Relaxed structures: Pmmn Cu3Sn(100) on Cmce KO(111)

3 cells of Cu3Sn(100) on 2 of KO(111), with [001] along [1-10]; the film is strained by +1.3% and −2.4% in the plane and +0.8% along its normal. The learned potential PET-MAD placed the film on the substrate, for up to three pairs of terminations. DFT then relaxed up to 6 Å on each side of the interface, with the rest of the substrate held and the rest of the film rigid, and the same atoms of each slab alone.

The interface (54 Cu, 40 K, 40 O and 18 Sn atoms), relaxed in r2SCAN+rVV10:
152
Lattice="4.8002 0 0 -0.3499 16.0341 0 0 0 44.8" pbc="T T F"
K 3.811 3.9 6.51
K 3.636 11.917 6.51
K 2.187 7.412 7.023
K 2.012 15.429 7.023
O 1.415 4.815 7.066
O 1.24 12.832 7.066
O 3.83 1.532 7.656
O 3.655 9.549 7.656
O 4.706 0.316 7.8
O 4.531 8.333 7.8
K 1.42 2.437 8.322
O 2.272 5.035 8.293
K 1.245 10.454 8.322
O 2.096 13.052 8.293
K -0.103 5.983 9.015
K -0.278 14 9.015
K 3.908 1.014 10.239
K 3.733 9.031 10.239
O 1.521 1.936 10.936
K 2.344 4.49 10.929
O 1.346 9.953 10.936
K 2.169 12.507 10.929
O 3.834 6.648 11.459
O 3.659 14.665 11.459
O -0.083 5.428 11.611
O -0.258 13.444 11.611
O 2.404 2.13 12.142
K 1.424 7.585 12.147
O 2.229 10.146 12.142
K 1.249 15.602 12.147
K 0.014 3.055 12.845
K -0.161 11.072 12.845
K 3.911 6.15 14.069
K 3.736 14.167 14.069
K 2.502 1.62 14.766
O 1.521 7.075 14.772
K 2.327 9.637 14.766
O 1.346 15.092 14.772
O 4.009 3.777 15.303
O 3.834 11.794 15.303
O 0.092 2.557 15.454
O -0.083 10.574 15.454
K 1.599 4.715 15.99
O 2.404 7.276 15.985
K 1.424 12.732 15.99
O 2.229 15.293 15.985
K 0.189 0.185 16.688
K 0.014 8.202 16.688
K 4.086 3.279 17.912
K 3.911 11.296 17.912
O 1.696 4.205 18.616
K 2.502 6.767 18.61
O 1.521 12.222 18.616
K 2.327 14.784 18.61
O 4.184 0.907 19.146
O 4.009 8.924 19.146
O 0.085 7.713 19.274
O -0.093 15.729 19.291
O 2.573 4.402 19.817
K 1.583 9.866 19.829
O 2.404 12.423 19.813
K 1.757 1.844 19.869
K 0.187 5.342 20.464
K 0.02 13.349 20.492
K 4.005 8.363 21.726
K 4.215 0.332 21.787
O 1.602 9.314 22.425
O 1.812 1.268 22.525
K 2.644 3.938 22.489
K 2.474 11.953 22.492
O 4.184 6.038 22.882
O 4.058 14.042 22.933
O 0.243 4.87 23.032
O 0.084 12.859 23.087
O 2.74 1.552 23.637
O 2.516 9.557 23.558
K 1.66 7.003 23.867
K 1.542 14.962 24.043
K 0.331 2.53 24.336
K 0.113 10.412 24.321
Sn 2.906 1.144 27.023
Sn 2.866 6.474 27.122
Sn 2.687 11.844 27.07
Cu 3.029 3.797 27.372
Cu 0.452 5.153 27.367
Cu 0.401 7.832 27.386
Cu 2.915 9.156 27.355
Cu 0.255 13.177 27.363
Cu 2.8 14.51 27.378
Cu 0.169 15.882 27.374
Cu 0.465 2.455 27.462
Cu 0.287 10.541 27.456
Cu 1.309 1.167 29.494
Cu 3.756 2.458 29.498
Sn 1.355 3.849 29.497
Cu 3.73 5.217 29.475
Cu 1.197 6.515 29.474
Cu 3.661 7.803 29.481
Sn 1.24 9.188 29.495
Cu 3.587 10.569 29.488
Cu 1.08 11.872 29.486
Cu 3.531 13.143 29.466
Sn 1.105 14.542 29.471
Cu 3.477 15.923 29.468
Cu 0.488 2.474 31.641
Cu 3.092 3.82 31.632
Cu 0.409 5.195 31.627
Cu 0.373 7.821 31.634
Cu 2.975 9.165 31.627
Cu 0.292 10.546 31.63
Cu 0.253 13.176 31.625
Cu 2.849 14.508 31.618
Cu 0.171 15.88 31.631
Sn 2.908 1.144 31.681
Sn 2.795 6.493 31.68
Sn 2.677 11.844 31.682
Cu 1.203 1.187 33.818
Cu 3.789 2.514 33.806
Sn 1.366 3.858 33.772
Cu 3.753 5.157 33.805
Cu 1.086 6.531 33.818
Cu 3.672 7.859 33.806
Sn 1.249 9.203 33.772
Cu 3.636 10.501 33.805
Cu 0.97 11.876 33.818
Cu 3.555 13.203 33.806
Sn 1.132 14.547 33.772
Cu 3.519 15.846 33.805
Sn 2.936 1.147 35.938
Cu 0.524 2.547 35.948
Cu 2.991 3.821 35.934
Sn 2.819 6.491 35.938
Cu 0.407 7.891 35.948
Cu 2.874 9.166 35.934
Sn 2.702 11.836 35.938
Cu 0.29 13.236 35.948
Cu 2.758 14.51 35.934
Cu 0.444 5.134 35.951
Cu 0.328 10.478 35.951
Cu 0.211 15.823 35.951
Cu 1.248 1.199 38.029
Cu 3.805 2.545 38.005
Cu 3.758 5.154 38.017
Cu 1.132 6.544 38.029
Cu 3.688 7.89 38.005
Cu 3.642 10.499 38.017
Cu 1.015 11.889 38.029
Cu 3.572 13.235 38.005
Cu 3.525 15.844 38.017
Sn 1.368 3.869 38.352
Sn 1.252 9.214 38.352
Sn 1.135 14.558 38.352

The strained slab of Pmmn Cu3Sn(100) alone (54 Cu and 18 Sn atoms), relaxed in r2SCAN+rVV10:
72
Lattice="4.8002 0 0 -0.3499 16.0341 0 0 0 25.6" pbc="T T F"
Sn 2.928 1.142 7.137
Sn 2.812 6.486 7.137
Sn 2.695 11.831 7.137
Cu 0.486 2.469 7.473
Cu 3.039 3.81 7.47
Cu 0.411 5.189 7.469
Cu 0.369 7.813 7.473
Cu 2.923 9.155 7.47
Cu 0.293 10.534 7.469
Cu 0.252 13.158 7.473
Cu 2.806 14.499 7.47
Cu 0.177 15.878 7.469
Cu 1.311 1.175 9.554
Cu 3.765 2.453 9.553
Sn 1.347 3.852 9.556
Cu 3.715 5.23 9.552
Cu 1.195 6.52 9.554
Cu 3.648 7.798 9.553
Sn 1.23 9.196 9.556
Cu 3.599 10.574 9.552
Cu 1.078 11.864 9.553
Cu 3.532 13.142 9.553
Sn 1.113 14.541 9.556
Cu 3.482 15.919 9.552
Cu 0.489 2.478 11.7
Cu 3.088 3.818 11.694
Cu 0.406 5.196 11.698
Cu 0.372 7.823 11.7
Cu 2.971 9.163 11.694
Cu 0.289 10.54 11.698
Cu 0.255 13.167 11.7
Cu 2.855 14.508 11.694
Cu 0.173 15.885 11.698
Sn 2.908 1.148 11.754
Sn 2.791 6.493 11.754
Sn 2.674 11.838 11.754
Sn 1.369 3.856 13.837
Sn 1.252 9.201 13.837
Sn 1.136 14.546 13.837
Cu 1.206 1.185 13.883
Cu 3.792 2.512 13.871
Cu 3.756 5.155 13.87
Cu 1.09 6.529 13.883
Cu 3.675 7.857 13.871
Cu 3.639 10.499 13.87
Cu 0.973 11.874 13.883
Cu 3.559 13.202 13.871
Cu 3.523 15.844 13.87
Sn 2.939 1.145 16.003
Cu 0.527 2.545 16.013
Cu 2.994 3.819 15.999
Cu 0.447 5.132 16.016
Sn 2.822 6.489 16.003
Cu 0.41 7.89 16.013
Cu 2.878 9.164 15.999
Cu 0.331 10.477 16.016
Sn 2.706 11.834 16.003
Cu 0.294 13.234 16.013
Cu 2.761 14.509 15.999
Cu 0.214 15.821 16.016
Cu 1.252 1.198 18.094
Cu 3.808 2.543 18.07
Cu 3.761 5.152 18.082
Cu 1.135 6.542 18.094
Cu 3.692 7.888 18.07
Cu 3.645 10.497 18.082
Cu 1.018 11.887 18.094
Cu 3.575 13.233 18.07
Cu 3.528 15.842 18.082
Sn 1.371 3.867 18.418
Sn 1.255 9.212 18.418
Sn 1.138 14.556 18.418
